Relaxed surfaces of ReAl2 (I4/mmm)

Miller indices refer to the conventional cell with roughly a = 3.2 Å, c = 8.4 Å. A slab's termination, or an adsorbate's site, needn't be the most stable one. Unless it was free, the lattice is the bulk crystal's, which may come from another functional.

A (001) slab (8 Al and 4 Re atoms, net moment 2.1 μB), relaxed in r2SCAN:
12
Lattice="3.1983 0 0 0 3.1983 0 0 0 29.8657" pbc="T T F"
Al 0 0 7.423
Re 1.599 1.599 8.64
Al 0 0 10.023
Al 1.599 1.599 11.475
Re 0 0 12.812
Al 1.599 1.599 14.176
Al 0 0 15.69
Re 1.599 1.599 17.053
Al 0 0 18.391
Al 1.599 1.599 19.843
Re 0 0 21.226
Al 1.599 1.599 22.442
